Relaxed structures from a DFT study of the reaction O-H* + GaMe3 → O-GaMe2* + CH4 (first ligand exchange) on Ge(100)-(2×1), with one OH and one H on each dimer, and every OH on the same side of the row

They can include metastable forms and reference structures, such as a clean host or a free molecule. Learned potentials proposed many of the starting structures, and made any amorphous part.

A slab (C3GaGe56H33O4), relaxed in r2SCAN+rVV10 with the first 32 atoms held:
97
Lattice="11.3135 0 0 0 11.3135 0 0 0 27.5" pbc="T T F"
H 3.679 0.85 6.012
H 9.329 0.845 6
H 4.81 1.982 6.005
H 10.466 1.981 6.005
H 0.845 3.673 6
H 6.507 3.678 6.011
H 1.98 4.81 6.005
H 7.639 4.811 6.005
H 3.673 6.502 6
H 9.335 6.507 6.012
H 4.809 7.637 6.005
H 10.467 7.639 6.005
H 0.85 9.335 6.012
H 6.502 9.33 6
H 1.982 10.467 6.005
H 7.637 10.466 6.005
Ge 2.828 0 6.94
Ge 8.485 0 6.94
Ge 0 2.828 6.94
Ge 5.657 2.828 6.94
Ge 2.828 5.657 6.94
Ge 8.485 5.657 6.94
Ge 0 8.485 6.94
Ge 5.657 8.485 6.94
Ge 1.414 1.414 8.354
Ge 7.071 1.414 8.354
Ge 4.243 4.243 8.354
Ge 9.899 4.243 8.354
Ge 1.414 7.071 8.354
Ge 7.071 7.071 8.354
Ge 4.243 9.899 8.354
Ge 9.899 9.899 8.354
Ge 11.289 0.019 9.762
Ge 8.494 2.804 9.76
Ge 2.809 2.853 9.761
Ge 0.026 5.648 9.761
Ge 5.631 5.676 9.763
Ge 2.842 8.454 9.758
Ge 8.467 8.509 9.763
Ge 5.687 11.3 9.759
Ge 4.263 1.432 11.089
Ge 7.057 4.234 11.097
Ge 9.915 7.091 11.099
Ge 1.398 9.879 11.087
Ge 9.882 1.406 11.248
Ge 1.423 4.256 11.249
Ge 4.229 7.061 11.254
Ge 7.077 9.906 11.253
Ge 8.517 5.632 12.421
Ge 2.871 11.27 12.396
Ge 5.639 2.85 12.51
Ge 11.302 8.505 12.517
Ge 8.478 0.003 12.739
Ge 11.301 2.839 12.666
Ge 2.82 5.661 12.744
Ge 5.653 8.483 12.682
Ge 1.498 1.316 13.857
Ge 7.163 6.988 13.914
Ge 6.988 1.496 14.039
Ge 9.834 4.309 14.005
Ge 4.176 9.959 14.002
Ge 4.303 4.199 14.105
Ge 1.328 7.145 14.053
Ge 9.951 9.849 14.104
Ge 3.317 2.225 15.19
Ge 0.613 10.828 15.226
Ge 5.134 0.493 15.283
Ge 7.992 3.342 15.287
Ge 6.267 5.169 15.257
Ge 10.776 6.162 15.291
Ge 8.974 7.915 15.265
Ge 2.332 8.998 15.289
H 3.139 5.591 16.559
H 5.462 0.12 16.734
H 8.382 2.995 16.73
H 11.099 5.768 16.737
H 2.705 8.676 16.742
O 0.494 0.368 16.83
O 2.571 2.535 16.839
O 6.101 5.946 16.87
O 8.41 8.316 16.916
H 1.873 1.884 17.043
H 7.714 7.696 17.178
H 5.615 3.089 17.317
H 5.642 5.374 17.5
H 0.163 11.128 17.545
C 2.916 5.534 17.631
H 1.86 5.779 17.763
H 3.499 6.323 18.116
C 5.194 3.109 18.33
Ga 3.305 3.741 18.391
H 5.251 2.086 18.71
H 5.872 3.71 18.946
H 1.082 3.175 19.549
C 2.135 3.042 19.811
H 2.313 1.98 19.993
H 2.301 3.567 20.755

A slab (C3GaGe56H33O4), relaxed in r2SCAN+rVV10 with the first 32 atoms held:
97
Lattice="11.3135 0 0 0 11.3135 0 0 0 27.5" pbc="T T F"
H 3.679 0.85 6.012
H 9.329 0.845 6
H 4.81 1.982 6.005
H 10.466 1.981 6.005
H 0.845 3.673 6
H 6.507 3.678 6.011
H 1.98 4.81 6.005
H 7.639 4.811 6.005
H 3.673 6.502 6
H 9.335 6.507 6.012
H 4.809 7.637 6.005
H 10.467 7.639 6.005
H 0.85 9.335 6.012
H 6.502 9.33 6
H 1.982 10.467 6.005
H 7.637 10.466 6.005
Ge 2.828 0 6.94
Ge 8.485 0 6.94
Ge 0 2.828 6.94
Ge 5.657 2.828 6.94
Ge 2.828 5.657 6.94
Ge 8.485 5.657 6.94
Ge 0 8.485 6.94
Ge 5.657 8.485 6.94
Ge 1.414 1.414 8.354
Ge 7.071 1.414 8.354
Ge 4.243 4.243 8.354
Ge 9.899 4.243 8.354
Ge 1.414 7.071 8.354
Ge 7.071 7.071 8.354
Ge 4.243 9.899 8.354
Ge 9.899 9.899 8.354
Ge 11.295 0.025 9.761
Ge 2.803 2.847 9.762
Ge 8.513 2.819 9.761
Ge 0.014 5.624 9.757
Ge 5.639 5.68 9.762
Ge 2.859 8.473 9.759
Ge 8.461 8.504 9.761
Ge 5.665 11.289 9.759
Ge 4.227 1.405 11.097
Ge 7.089 4.263 11.096
Ge 9.884 7.049 11.084
Ge 1.437 9.92 11.089
Ge 7.057 9.894 11.245
Ge 9.912 1.43 11.25
Ge 1.398 4.228 11.255
Ge 4.248 7.077 11.25
Ge 5.691 2.802 12.416
Ge 0.046 8.439 12.39
Ge 2.805 0.029 12.516
Ge 8.476 5.675 12.514
Ge 8.476 0.014 12.664
Ge 2.823 5.65 12.675
Ge 5.653 8.488 12.73
Ge 11.306 2.831 12.756
Ge 9.984 9.799 13.849
Ge 4.335 4.158 13.905
Ge 7.011 1.485 14.004
Ge 1.35 7.126 13.997
Ge 4.163 9.978 14.026
Ge 1.474 1.371 14.13
Ge 9.81 4.318 14.059
Ge 7.121 7.022 14.094
Ge 9.093 8.001 15.217
Ge 0.497 10.686 15.187
Ge 5.169 0.505 15.276
Ge 3.457 2.338 15.259
Ge 7.937 3.344 15.295
Ge 6.139 5.095 15.256
Ge 10.815 6.175 15.287
Ge 2.319 8.968 15.275
H 10.751 2.406 16.334
H 5.55 0.16 16.723
H 8.254 2.954 16.744
H 11.186 5.877 16.745
H 2.643 8.605 16.73
O 8.967 8.858 16.821
O 3.36 3.119 16.881
O 5.567 5.505 16.902
O 11.093 10.921 16.859
H 0.856 3.256 16.964
H 10.356 10.305 17.033
C 11.285 2.682 17.249
H 4.888 4.867 17.169
H 2.739 0.337 17.434
H 3.005 2.513 17.546
H 8.634 8.305 17.536
H 10.624 3.343 17.816
Ga 0.36 1.026 18.283
C 2.255 0.425 18.415
H 2.296 10.745 18.869
H 2.885 1.07 19.037
H 9.384 0.513 19.319
C 10.408 0.515 19.701
H 10.623 10.839 20.11
H 10.44 1.227 20.529

A slab (C3GaGe56H33O4), relaxed in r2SCAN+rVV10 with the first 32 atoms held:
97
Lattice="11.3135 0 0 0 11.3135 0 0 0 27.5" pbc="T T F"
H 3.679 0.85 6.012
H 9.329 0.845 6
H 4.81 1.982 6.005
H 10.466 1.981 6.005
H 0.845 3.673 6
H 6.507 3.678 6.011
H 1.98 4.81 6.005
H 7.639 4.811 6.005
H 3.673 6.502 6
H 9.335 6.507 6.012
H 4.809 7.637 6.005
H 10.467 7.639 6.005
H 0.85 9.335 6.012
H 6.502 9.33 6
H 1.982 10.467 6.005
H 7.637 10.466 6.005
Ge 2.828 0 6.94
Ge 8.485 0 6.94
Ge 0 2.828 6.94
Ge 5.657 2.828 6.94
Ge 2.828 5.657 6.94
Ge 8.485 5.657 6.94
Ge 0 8.485 6.94
Ge 5.657 8.485 6.94
Ge 1.414 1.414 8.354
Ge 7.071 1.414 8.354
Ge 4.243 4.243 8.354
Ge 9.899 4.243 8.354
Ge 1.414 7.071 8.354
Ge 7.071 7.071 8.354
Ge 4.243 9.899 8.354
Ge 9.899 9.899 8.354
Ge 11.295 0.024 9.761
Ge 2.804 2.847 9.762
Ge 8.512 2.819 9.761
Ge 0.014 5.625 9.757
Ge 5.639 5.68 9.762
Ge 2.859 8.471 9.759
Ge 8.46 8.504 9.761
Ge 5.666 11.289 9.759
Ge 4.23 1.405 11.096
Ge 7.088 4.261 11.098
Ge 9.884 7.05 11.085
Ge 1.435 9.917 11.088
Ge 9.907 1.426 11.249
Ge 7.054 9.891 11.248
Ge 1.401 4.231 11.252
Ge 4.25 7.078 11.252
Ge 5.691 2.801 12.42
Ge 0.043 8.441 12.395
Ge 2.811 0.022 12.509
Ge 8.474 5.677 12.514
Ge 8.472 0.01 12.667
Ge 11.306 2.831 12.743
Ge 2.826 5.653 12.677
Ge 5.652 8.489 12.739
Ge 4.338 4.161 13.909
Ge 9.982 9.8 13.857
Ge 7.004 1.478 14.007
Ge 9.813 4.315 14.049
Ge 1.35 7.128 13.999
Ge 4.16 9.981 14.039
Ge 1.475 1.371 14.104
Ge 7.125 7.02 14.104
Ge 9.102 7.995 15.225
Ge 0.491 10.706 15.185
Ge 5.158 0.516 15.289
Ge 3.437 2.347 15.254
Ge 7.949 3.333 15.288
Ge 6.148 5.087 15.262
Ge 10.82 6.165 15.285
Ge 2.306 8.975 15.281
H 0.28 2.75 16.569
H 5.547 0.171 16.733
H 8.277 2.946 16.735
H 11.19 5.845 16.739
H 2.618 8.611 16.738
O 8.989 8.839 16.835
O 11.078 11.002 16.846
O 3.263 3.134 16.861
O 5.586 5.483 16.915
H 10.377 10.355 17.05
H 2.774 0.203 17.219
H 4.883 4.868 17.172
H 2.815 2.556 17.493
H 8.67 8.277 17.549
C 0.081 2.684 17.645
H 10.336 2.903 17.802
H 0.656 3.483 18.122
C 2.423 0.288 18.255
Ga 0.526 0.895 18.384
H 2.518 10.606 18.696
H 3.137 0.931 18.78
H 9.678 0.189 19.582
C 10.739 0.171 19.845
H 11.014 10.456 20.087
H 10.852 0.765 20.755

A slab (C3GaGe56H33O4), relaxed in r2SCAN+rVV10 with the first 32 atoms held:
97
Lattice="11.3135 0 0 0 11.3135 0 0 0 27.5" pbc="T T F"
H 3.678 0.85 6.012
H 9.329 0.845 6
H 4.81 1.982 6.005
H 10.466 1.981 6.005
H 0.845 3.673 6
H 6.507 3.678 6.011
H 1.98 4.81 6.005
H 7.639 4.81 6.005
H 3.673 6.502 6
H 9.335 6.507 6.012
H 4.809 7.638 6.005
H 10.467 7.639 6.005
H 0.85 9.335 6.012
H 6.502 9.33 6
H 1.982 10.467 6.005
H 7.637 10.466 6.005
Ge 2.828 0 6.94
Ge 8.485 0 6.94
Ge 0 2.828 6.94
Ge 5.657 2.828 6.94
Ge 2.828 5.657 6.94
Ge 8.485 5.657 6.94
Ge 0 8.485 6.94
Ge 5.657 8.485 6.94
Ge 1.414 1.414 8.354
Ge 7.071 1.414 8.354
Ge 4.243 4.243 8.354
Ge 9.899 4.243 8.354
Ge 1.414 7.071 8.354
Ge 7.071 7.071 8.354
Ge 4.243 9.899 8.354
Ge 9.899 9.899 8.354
Ge 11.295 0.023 9.762
Ge 2.804 2.848 9.761
Ge 8.516 2.815 9.758
Ge 0.009 5.632 9.759
Ge 5.638 5.681 9.761
Ge 2.855 8.476 9.76
Ge 8.46 8.504 9.762
Ge 5.671 11.282 9.757
Ge 4.228 1.394 11.085
Ge 7.092 4.26 11.087
Ge 9.886 7.062 11.096
Ge 1.431 9.919 11.097
Ge 1.398 4.235 11.246
Ge 4.251 7.084 11.248
Ge 9.906 1.421 11.252
Ge 7.059 9.889 11.253
Ge 5.7 2.784 12.394
Ge 0.033 8.46 12.419
Ge 2.818 0.02 12.513
Ge 8.468 5.678 12.508
Ge 11.308 2.832 12.736
Ge 2.816 5.667 12.664
Ge 5.649 8.489 12.742
Ge 8.483 11.311 12.679
Ge 4.327 4.144 13.855
Ge 9.993 9.816 13.912
Ge 7.007 1.473 13.999
Ge 9.818 4.324 14.036
Ge 1.351 7.138 14.003
Ge 4.158 9.973 14.049
Ge 1.468 1.363 14.099
Ge 7.132 7.027 14.103
Ge 3.442 2.341 15.222
Ge 6.147 5.052 15.186
Ge 5.162 0.512 15.285
Ge 7.964 3.321 15.28
Ge 10.821 6.171 15.283
Ge 9.095 7.998 15.254
Ge 2.293 8.991 15.287
Ge 0.493 10.745 15.26
H 5.944 8.413 16.573
H 5.535 0.191 16.738
H 8.286 2.951 16.733
H 11.212 5.822 16.726
H 2.619 8.599 16.733
O 3.319 3.192 16.826
O 5.407 5.36 16.838
O 8.924 8.776 16.865
O 11.246 11.152 16.911
H 4.709 4.71 17.042
H 10.55 10.534 17.177
H 8.443 5.898 17.284
H 2.976 2.639 17.537
H 8.462 8.205 17.493
C 5.743 8.352 17.649
H 4.688 8.589 17.803
H 6.329 9.143 18.125
C 8.046 5.936 18.306
Ga 6.153 6.556 18.392
H 8.116 4.92 18.704
H 8.736 6.55 18.895
H 3.955 5.989 19.603
C 5.014 5.838 19.826
H 5.184 4.769 19.975
H 5.217 6.335 20.778

A slab (C2GaGe56H29O4), relaxed in r2SCAN+rVV10 with the first 32 atoms held:
92
Lattice="11.3135 0 0 0 11.3135 0 0 0 27.5" pbc="T T F"
H 3.679 0.85 6.012
H 9.329 0.845 6
H 4.81 1.982 6.005
H 10.466 1.981 6.005
H 0.845 3.673 6
H 6.507 3.678 6.011
H 1.98 4.81 6.005
H 7.639 4.811 6.005
H 3.673 6.502 6
H 9.335 6.507 6.012
H 4.809 7.637 6.005
H 10.467 7.639 6.005
H 0.85 9.335 6.012
H 6.502 9.33 6
H 1.982 10.467 6.005
H 7.637 10.466 6.005
Ge 2.828 0 6.94
Ge 8.485 0 6.94
Ge 0 2.828 6.94
Ge 5.657 2.828 6.94
Ge 2.828 5.657 6.94
Ge 8.485 5.657 6.94
Ge 0 8.485 6.94
Ge 5.657 8.485 6.94
Ge 1.414 1.414 8.354
Ge 7.071 1.414 8.354
Ge 4.243 4.243 8.354
Ge 9.899 4.243 8.354
Ge 1.414 7.071 8.354
Ge 7.071 7.071 8.354
Ge 4.243 9.899 8.354
Ge 9.899 9.899 8.354
Ge 11.293 0.017 9.762
Ge 8.501 2.8 9.76
Ge 2.809 2.85 9.76
Ge 0.027 5.643 9.759
Ge 5.634 5.678 9.76
Ge 2.838 8.464 9.763
Ge 8.463 8.509 9.76
Ge 5.682 11.3 9.761
Ge 4.25 1.425 11.095
Ge 7.064 4.236 11.088
Ge 9.914 7.087 11.088
Ge 1.399 9.89 11.107
Ge 1.421 4.248 11.248
Ge 4.234 7.068 11.247
Ge 9.891 1.4 11.25
Ge 7.074 9.906 11.25
Ge 8.52 5.633 12.418
Ge 2.856 11.289 12.44
Ge 5.647 2.846 12.488
Ge 11.288 8.501 12.508
Ge 0.002 2.823 12.678
Ge 2.824 5.665 12.722
Ge 5.649 8.489 12.686
Ge 8.489 11.3 12.731
Ge 1.5 1.334 13.939
Ge 7.186 7.014 13.915
Ge 6.99 1.481 14.009
Ge 9.855 4.313 13.993
Ge 1.332 7.145 14.024
Ge 4.178 9.964 14.025
Ge 4.292 4.184 14.07
Ge 9.93 9.813 14.109
Ge 8.004 3.326 15.245
Ge 6.281 5.14 15.164
Ge 0.568 10.81 15.235
Ge 5.141 0.518 15.282
Ge 3.336 2.264 15.26
Ge 10.806 6.152 15.285
Ge 8.979 7.88 15.343
Ge 2.309 9 15.278
H 5.511 0.175 16.73
H 8.335 3.014 16.714
H 11.189 5.736 16.714
H 2.656 8.648 16.731
O 0.339 0.22 16.877
O 2.831 2.707 16.924
O 6.099 5.826 16.887
O 8.438 8.118 16.976
H 5.267 8.871 16.953
H 2.13 2.112 17.221
H 5.845 5.146 17.522
H 11.218 10.929 17.487
Ga 7.055 7.421 18.004
C 5.546 8.656 17.987
H 4.676 8.239 18.496
H 5.81 9.6 18.467
H 8.502 5.567 18.972
C 7.788 6.271 19.403
H 7.012 5.706 19.925
H 8.319 6.867 20.148

A slab (C2GaGe56H29O4), relaxed in r2SCAN+rVV10 with the first 32 atoms held:
92
Lattice="11.3135 0 0 0 11.3135 0 0 0 27.5" pbc="T T F"
H 3.679 0.85 6.012
H 9.329 0.845 6
H 4.81 1.982 6.005
H 10.466 1.981 6.005
H 0.845 3.673 6
H 6.507 3.678 6.011
H 1.98 4.81 6.005
H 7.639 4.811 6.005
H 3.673 6.502 6
H 9.335 6.507 6.012
H 4.809 7.637 6.005
H 10.467 7.639 6.005
H 0.85 9.335 6.012
H 6.502 9.33 6
H 1.982 10.467 6.005
H 7.637 10.466 6.005
Ge 2.828 0 6.94
Ge 8.485 0 6.94
Ge 0 2.828 6.94
Ge 5.657 2.828 6.94
Ge 2.828 5.657 6.94
Ge 8.485 5.657 6.94
Ge 0 8.485 6.94
Ge 5.657 8.485 6.94
Ge 1.414 1.414 8.354
Ge 7.071 1.414 8.354
Ge 4.243 4.243 8.354
Ge 9.899 4.243 8.354
Ge 1.414 7.071 8.354
Ge 7.071 7.071 8.354
Ge 4.243 9.899 8.354
Ge 9.899 9.899 8.354
Ge 11.294 0.017 9.762
Ge 8.502 2.799 9.759
Ge 2.809 2.85 9.759
Ge 0.027 5.642 9.758
Ge 5.634 5.678 9.759
Ge 2.838 8.464 9.763
Ge 8.463 8.508 9.759
Ge 5.681 11.3 9.761
Ge 4.25 1.425 11.094
Ge 7.066 4.236 11.085
Ge 9.914 7.087 11.087
Ge 1.399 9.89 11.107
Ge 9.892 1.4 11.25
Ge 1.421 4.247 11.247
Ge 4.235 7.068 11.246
Ge 7.074 9.906 11.249
Ge 8.52 5.633 12.417
Ge 2.855 11.291 12.441
Ge 5.649 2.846 12.484
Ge 11.288 8.5 12.507
Ge 0.002 2.822 12.678
Ge 2.824 5.665 12.719
Ge 5.649 8.49 12.685
Ge 8.49 11.299 12.73
Ge 1.499 1.335 13.943
Ge 7.186 7.014 13.912
Ge 6.991 1.48 14.007
Ge 9.855 4.312 13.992
Ge 1.332 7.144 14.022
Ge 4.178 9.965 14.024
Ge 4.294 4.184 14.064
Ge 9.931 9.812 14.107
Ge 8.004 3.326 15.243
Ge 6.281 5.139 15.159
Ge 0.567 10.808 15.235
Ge 5.141 0.518 15.28
Ge 3.34 2.267 15.257
Ge 10.805 6.152 15.283
Ge 8.978 7.88 15.342
Ge 2.309 8.999 15.276
H 5.512 0.177 16.729
H 8.329 3.02 16.716
H 11.188 5.738 16.713
H 2.654 8.649 16.73
O 0.336 0.21 16.879
O 2.847 2.725 16.921
O 6.098 5.819 16.883
H 5.279 8.87 16.927
O 8.435 8.115 16.975
H 2.154 2.13 17.234
H 5.844 5.136 17.515
H 11.215 10.913 17.485
Ga 7.048 7.418 18
C 5.536 8.648 17.965
H 4.656 8.224 18.452
H 5.785 9.589 18.457
H 8.499 5.57 18.963
C 7.787 6.272 19.399
H 7.018 5.705 19.927
H 8.322 6.87 20.139

A slab (C2GaGe56H29O4), relaxed in r2SCAN+rVV10 with the first 32 atoms held:
92
Lattice="11.3135 0 0 0 11.3135 0 0 0 27.5" pbc="T T F"
H 3.679 0.85 6.012
H 9.329 0.845 6
H 4.81 1.982 6.005
H 10.466 1.981 6.005
H 0.845 3.673 6
H 6.507 3.678 6.012
H 1.98 4.81 6.005
H 7.639 4.811 6.005
H 3.673 6.502 6
H 9.335 6.507 6.012
H 4.809 7.637 6.005
H 10.467 7.639 6.005
H 0.85 9.335 6.012
H 6.502 9.33 6
H 1.982 10.467 6.005
H 7.637 10.466 6.005
Ge 2.828 0 6.94
Ge 8.485 0 6.94
Ge 0 2.828 6.94
Ge 5.657 2.828 6.94
Ge 2.828 5.657 6.94
Ge 8.485 5.657 6.94
Ge 0 8.485 6.94
Ge 5.657 8.485 6.94
Ge 1.414 1.414 8.354
Ge 7.071 1.414 8.354
Ge 4.243 4.243 8.354
Ge 9.899 4.243 8.354
Ge 1.414 7.071 8.354
Ge 7.071 7.071 8.354
Ge 4.243 9.899 8.354
Ge 9.899 9.899 8.354
Ge 11.29 0.02 9.762
Ge 8.497 2.801 9.761
Ge 2.809 2.851 9.76
Ge 0.023 5.649 9.761
Ge 5.632 5.678 9.762
Ge 2.84 8.457 9.758
Ge 8.466 8.507 9.763
Ge 5.689 11.298 9.759
Ge 4.257 1.424 11.086
Ge 7.06 4.237 11.093
Ge 9.914 7.091 11.101
Ge 1.398 9.881 11.09
Ge 1.419 4.253 11.245
Ge 9.885 1.404 11.252
Ge 4.233 7.066 11.251
Ge 7.079 9.905 11.255
Ge 8.517 5.63 12.426
Ge 2.867 11.271 12.406
Ge 5.639 2.847 12.495
Ge 11.289 8.517 12.514
Ge 11.311 2.831 12.671
Ge 2.814 5.668 12.729
Ge 5.652 8.486 12.688
Ge 8.49 11.303 12.741
Ge 1.479 1.29 13.877
Ge 7.166 6.99 13.921
Ge 6.99 1.491 14.017
Ge 9.846 4.309 14.007
Ge 1.331 7.164 14.031
Ge 4.162 9.949 14.015
Ge 4.298 4.202 14.087
Ge 9.971 9.858 14.126
Ge 3.327 2.212 15.166
Ge 6.269 5.152 15.238
Ge 5.146 0.49 15.274
Ge 7.995 3.329 15.273
Ge 10.79 6.172 15.281
Ge 8.975 7.923 15.274
Ge 2.305 9.011 15.304
Ge 0.575 10.858 15.334
H 5.497 0.163 16.731
H 8.352 2.987 16.729
H 11.16 5.774 16.722
H 2.731 8.594 16.72
O 0.276 0.278 16.88
O 2.661 2.464 16.898
O 6.065 5.887 16.883
O 8.382 8.271 16.926
H 2.244 3.331 16.981
H 7.672 7.651 17.148
H 5.917 5.228 17.569
H 3.392 10.813 17.868
Ga 1.427 1.121 18.074
H 11.207 3.144 18.164
C 2.831 11.235 18.704
C 0.403 2.55 18.927
H 2.393 10.403 19.258
H 3.537 0.438 19.357
H 1.023 3.213 19.533
H 10.946 2.127 19.572

A slab (C2GaGe56H29O4), relaxed in r2SCAN+rVV10 with the first 32 atoms held:
92
Lattice="11.3135 0 0 0 11.3135 0 0 0 27.5" pbc="T T F"
H 3.678 0.85 6.012
H 9.329 0.845 6
H 4.81 1.982 6.005
H 10.466 1.981 6.005
H 0.845 3.673 6
H 6.507 3.678 6.011
H 1.98 4.81 6.005
H 7.639 4.81 6.005
H 3.673 6.502 6
H 9.335 6.507 6.012
H 4.809 7.638 6.005
H 10.467 7.639 6.005
H 0.85 9.335 6.012
H 6.502 9.33 6
H 1.982 10.467 6.005
H 7.637 10.466 6.005
Ge 2.828 0 6.94
Ge 8.485 0 6.94
Ge 0 2.828 6.94
Ge 5.657 2.828 6.94
Ge 2.828 5.657 6.94
Ge 8.485 5.657 6.94
Ge 0 8.485 6.94
Ge 5.657 8.485 6.94
Ge 1.414 1.414 8.354
Ge 7.071 1.414 8.354
Ge 4.243 4.243 8.354
Ge 9.899 4.243 8.354
Ge 1.414 7.071 8.354
Ge 7.071 7.071 8.354
Ge 4.243 9.899 8.354
Ge 9.899 9.899 8.354
Ge 11.292 0.023 9.76
Ge 2.808 2.847 9.763
Ge 8.508 2.816 9.76
Ge 0.02 5.625 9.757
Ge 5.636 5.68 9.761
Ge 2.857 8.469 9.756
Ge 8.462 8.506 9.76
Ge 5.665 11.295 9.763
Ge 4.229 1.409 11.107
Ge 7.075 4.252 11.094
Ge 9.897 7.059 11.079
Ge 1.433 9.913 11.082
Ge 9.903 1.425 11.248
Ge 7.059 9.897 11.244
Ge 1.41 4.233 11.255
Ge 4.244 7.073 11.251
Ge 5.68 2.811 12.447
Ge 0.043 8.451 12.405
Ge 2.805 0.014 12.501
Ge 8.482 5.67 12.478
Ge 8.477 0.005 12.675
Ge 0.003 2.822 12.73
Ge 2.828 5.654 12.696
Ge 5.644 8.496 12.719
Ge 10.019 9.834 13.878
Ge 7.009 1.478 14.017
Ge 4.329 4.165 13.963
Ge 9.82 4.316 14.015
Ge 7.124 7.011 14.044
Ge 1.36 7.147 14.01
Ge 4.152 9.973 14.029
Ge 1.45 1.332 14.092
Ge 9.088 7.99 15.15
Ge 3.392 2.316 15.244
Ge 5.147 0.511 15.276
Ge 7.976 3.334 15.283
Ge 6.186 5.101 15.259
Ge 10.815 6.167 15.263
Ge 2.301 9.001 15.298
Ge 0.462 10.738 15.32
H 5.518 0.155 16.726
H 8.345 2.967 16.729
H 11.149 5.827 16.723
H 2.71 8.584 16.719
O 8.807 8.776 16.814
O 3.127 3.008 16.89
O 5.725 5.619 16.917
O 11.083 11.077 16.882
H 5.052 5.03 17.28
H 8.222 8.258 17.38
H 2.623 2.415 17.458
H 0.464 8.038 17.94
H 8.188 0.291 18.077
Ga 10.13 9.989 18.051
C 11.247 8.543 18.749
C 8.723 11.068 18.863
H 10.657 7.796 19.285
H 0.683 8.938 19.437
H 8.005 10.465 19.422
H 9.147 0.493 19.546

A slab (C2GaGe56H29O4), relaxed in r2SCAN+rVV10 with the first 32 atoms held:
92
Lattice="11.3135 0 0 0 11.3135 0 0 0 27.5" pbc="T T F"
H 3.679 0.85 6.012
H 9.329 0.845 6
H 4.81 1.982 6.005
H 10.466 1.981 6.005
H 0.845 3.673 6
H 6.507 3.678 6.011
H 1.98 4.81 6.005
H 7.639 4.811 6.005
H 3.673 6.502 6
H 9.335 6.507 6.012
H 4.809 7.637 6.005
H 10.467 7.639 6.005
H 0.85 9.335 6.012
H 6.502 9.33 6
H 1.982 10.467 6.005
H 7.637 10.466 6.005
Ge 2.828 0 6.94
Ge 8.485 0 6.94
Ge 0 2.828 6.94
Ge 5.657 2.828 6.94
Ge 2.828 5.657 6.94
Ge 8.485 5.657 6.94
Ge 0 8.485 6.94
Ge 5.657 8.485 6.94
Ge 1.414 1.414 8.354
Ge 7.071 1.414 8.354
Ge 4.243 4.243 8.354
Ge 9.899 4.243 8.354
Ge 1.414 7.071 8.354
Ge 7.071 7.071 8.354
Ge 4.243 9.899 8.354
Ge 9.899 9.899 8.354
Ge 11.29 0.018 9.761
Ge 8.498 2.799 9.76
Ge 2.809 2.852 9.76
Ge 0.025 5.647 9.76
Ge 5.634 5.676 9.76
Ge 2.839 8.458 9.76
Ge 8.466 8.509 9.762
Ge 5.687 11.3 9.759
Ge 4.258 1.427 11.088
Ge 7.059 4.231 11.09
Ge 9.917 7.093 11.096
Ge 1.398 9.885 11.094
Ge 1.42 4.253 11.246
Ge 4.234 7.064 11.248
Ge 9.887 1.401 11.251
Ge 7.08 9.908 11.253
Ge 8.518 5.63 12.413
Ge 2.863 11.28 12.41
Ge 5.639 2.847 12.499
Ge 11.293 8.512 12.517
Ge 0 2.823 12.669
Ge 2.823 5.661 12.728
Ge 5.652 8.489 12.679
Ge 8.488 11.306 12.745
Ge 1.5 1.315 13.893
Ge 7.165 6.989 13.905
Ge 6.985 1.489 14.027
Ge 9.846 4.307 13.99
Ge 1.34 7.154 14.03
Ge 4.178 9.963 14.004
Ge 4.285 4.181 14.086
Ge 9.96 9.844 14.13
Ge 3.309 2.246 15.243
Ge 6.24 5.166 15.218
Ge 5.125 0.51 15.276
Ge 7.979 3.357 15.254
Ge 10.805 6.152 15.273
Ge 8.985 7.882 15.267
Ge 2.328 9.007 15.287
Ge 0.603 10.834 15.287
H 8.507 0.246 16.331
H 5.474 0.128 16.723
H 8.358 3.043 16.717
H 11.153 5.76 16.719
H 2.72 8.645 16.728
O 0.494 0.242 16.907
O 2.719 2.6 16.903
O 6.048 5.917 16.857
O 8.403 8.153 16.946
H 2.071 1.916 17.135
H 7.667 7.549 17.127
C 8.658 0.112 17.405
H 5.609 5.336 17.486
H 8.583 10.355 17.611
H 7.861 0.636 17.931
Ga 10.399 0.79 17.917
H 0.055 2.919 18.853
C 11.075 1.967 19.303
H 0.654 1.529 19.754
H 10.339 2.165 20.081
